Relaxed structures: Pt5Ge

Films of Pt5Ge with (110) faces were cut to different thicknesses. Each has the bulk's composition, and bare surfaces. The in-plane lattice was held at the bulk's, and all atoms relaxed.

The (110) surface of Pt5Ge (C2/m), 4.5 Å film, relaxed in r2SCAN:
12
Lattice="8.6971 -0.0012 0 -0.3009 4.716 0 0 0 15.7841" pbc="T T F"
Pt 8.528 0.987 6.63
Pt 3.833 3.73 6.559
Pt 2.638 1.267 6.716
Ge 6.374 4.007 6.72
Pt 5.408 1.511 6.77
Pt 1.152 3.434 7.249
Pt 7.544 2.739 8.535
Pt 3.289 4.661 9.014
Pt 6.359 0.189 9.068
Ge 2.322 2.165 9.064
Pt 0.469 0.469 9.154
Pt 4.863 2.443 9.225

The (110) surface of Pt5Ge (C2/m), 4.5 Å film, relaxed in PBEsol:
12
Lattice="8.6035 0 0 -0.297 4.7007 0 0 0 15.7841" pbc="T T F"
Pt 3.675 3.566 6.634
Pt 8.178 0.848 6.719
Pt 5.23 1.332 6.744
Ge 6.211 3.718 6.719
Pt 2.455 1.119 6.784
Pt 1.035 3.34 7.117
Pt 7.569 2.814 8.667
Pt 3.671 0.121 9.04
Pt 6.446 0.334 9
Pt 0.723 0.605 9.065
Ge 2.392 2.436 9.065
Pt 4.928 2.587 9.15

The (110) surface of Pt5Ge (C2/m), 8.9 Å film, relaxed in r2SCAN:
24
Lattice="8.6971 -0.0012 0 -0.3009 4.716 0 0 0 20.2545" pbc="T T F"
Ge 6.637 4.002 6.548
Pt 5.778 1.605 6.626
Pt 0.053 0.995 6.654
Pt 4.072 3.83 6.804
Pt 2.831 1.332 6.891
Pt 1.257 3.517 7.134
Pt 7.545 2.64 8.495
Pt 6.166 0.074 8.869
Pt 4.54 2.255 9.004
Ge 1.96 2.158 9.112
Pt 0.307 0.288 9.342
Pt 2.851 4.539 9.255
Pt 0.293 2.627 10.912
Pt 6.146 3.091 10.999
Ge 7.337 0.756 11.142
Pt 4.757 0.659 11.251
Pt 3.131 2.84 11.385
Pt 1.752 0.274 11.76
Pt 7.74 4.113 13.12
Pt 6.467 1.582 13.364
Pt 4.925 3.8 13.451
Pt 3.519 1.309 13.629
Pt 0.547 1.92 13.6
Ge 2.359 3.628 13.707

The (110) surface of Pt5Ge (C2/m), 8.9 Å film, relaxed in PBEsol:
24
Lattice="8.6035 0 0 -0.297 4.7007 0 0 0 20.2545" pbc="T T F"
Pt 5.703 1.589 6.65
Ge 6.606 3.963 6.558
Pt 0.04 1.045 6.669
Pt 4.018 3.821 6.819
Pt 2.794 1.341 6.889
Pt 1.217 3.536 7.115
Pt 7.436 2.594 8.552
Pt 6.087 0.058 8.875
Pt 4.49 2.251 9.01
Ge 1.908 2.166 9.09
Pt 2.818 4.53 9.243
Pt 0.295 0.267 9.324
Pt 0.299 2.639 10.931
Pt 6.083 3.077 11.012
Pt 4.708 0.655 11.245
Ge 7.289 0.74 11.164
Pt 3.111 2.847 11.379
Pt 1.761 0.312 11.703
Pt 7.684 4.07 13.139
Pt 6.404 1.565 13.366
Pt 4.882 3.786 13.435
Pt 3.495 1.317 13.605
Pt 0.554 1.86 13.586
Ge 2.294 3.643 13.697

The (110) surface of Pt5Ge (C2/m), 13.4 Å film, relaxed in r2SCAN:
36
Lattice="8.6971 -0.0012 0 -0.3009 4.716 0 0 0 24.7249" pbc="T T F"
Pt 0.006 1.007 6.64
Pt 5.725 1.582 6.644
Ge 6.597 3.995 6.563
Pt 2.806 1.334 6.845
Pt 4.046 3.821 6.793
Pt 1.233 3.525 7.084
Pt 7.52 2.668 8.486
Pt 6.133 0.084 8.919
Ge 1.967 2.189 9.048
Pt 4.528 2.27 9.046
Pt 2.862 4.554 9.236
Pt 0.335 0.3 9.294
Pt 0.334 2.62 10.91
Pt 6.178 3.077 11.032
Ge 7.379 0.741 11.086
Pt 4.727 0.641 11.296
Pt 3.129 2.856 11.427
Pt 1.76 0.348 11.697
Pt 7.837 4.024 13.028
Pt 6.469 1.516 13.298
Pt 4.87 3.73 13.429
Ge 2.219 3.631 13.639
Pt 3.419 1.294 13.693
Pt 0.567 1.753 13.815
Pt 0.566 4.073 15.431
Pt 6.434 4.533 15.489
Pt 5.07 2.101 15.679
Ge 7.63 2.182 15.676
Pt 3.464 4.287 15.805
Pt 2.077 1.703 16.239
Pt 8.364 0.846 17.641
Pt 5.551 0.551 17.932
Pt 6.791 3.038 17.88
Pt 3.872 2.789 18.081
Pt 0.894 3.366 18.085
Ge 3.001 0.377 18.162

The (110) surface of Pt5Ge (C2/m), 13.4 Å film, relaxed in PBEsol:
36
Lattice="8.6035 0 0 -0.297 4.7007 0 0 0 24.7249" pbc="T T F"
Ge 6.58 3.956 6.578
Pt 0.006 1.052 6.665
Pt 5.67 1.572 6.669
Pt 4.007 3.811 6.817
Pt 2.78 1.34 6.862
Pt 1.205 3.541 7.086
Pt 7.421 2.614 8.555
Pt 6.063 0.067 8.926
Pt 4.484 2.263 9.047
Ge 1.913 2.191 9.052
Pt 2.829 4.546 9.23
Pt 0.319 0.273 9.293
Pt 0.319 2.623 10.94
Ge 7.307 0.725 11.113
Pt 6.097 3.059 11.051
Pt 4.673 0.634 11.294
Pt 3.103 2.849 11.404
Pt 1.747 0.359 11.669
Pt 7.748 4 13.056
Pt 6.392 1.51 13.321
Pt 4.821 3.724 13.431
Ge 2.188 3.634 13.612
Pt 3.397 1.3 13.674
Pt 0.572 1.736 13.785
Pt 0.572 4.086 15.432
Pt 6.369 4.514 15.495
Pt 5.01 2.096 15.678
Ge 7.582 2.168 15.673
Pt 3.432 4.292 15.799
Pt 2.074 1.745 16.17
Pt 8.29 0.817 17.639
Pt 5.488 0.547 17.908
Pt 6.714 3.018 17.863
Ge 2.914 0.402 18.147
Pt 3.824 2.787 18.056
Pt 0.885 3.306 18.06
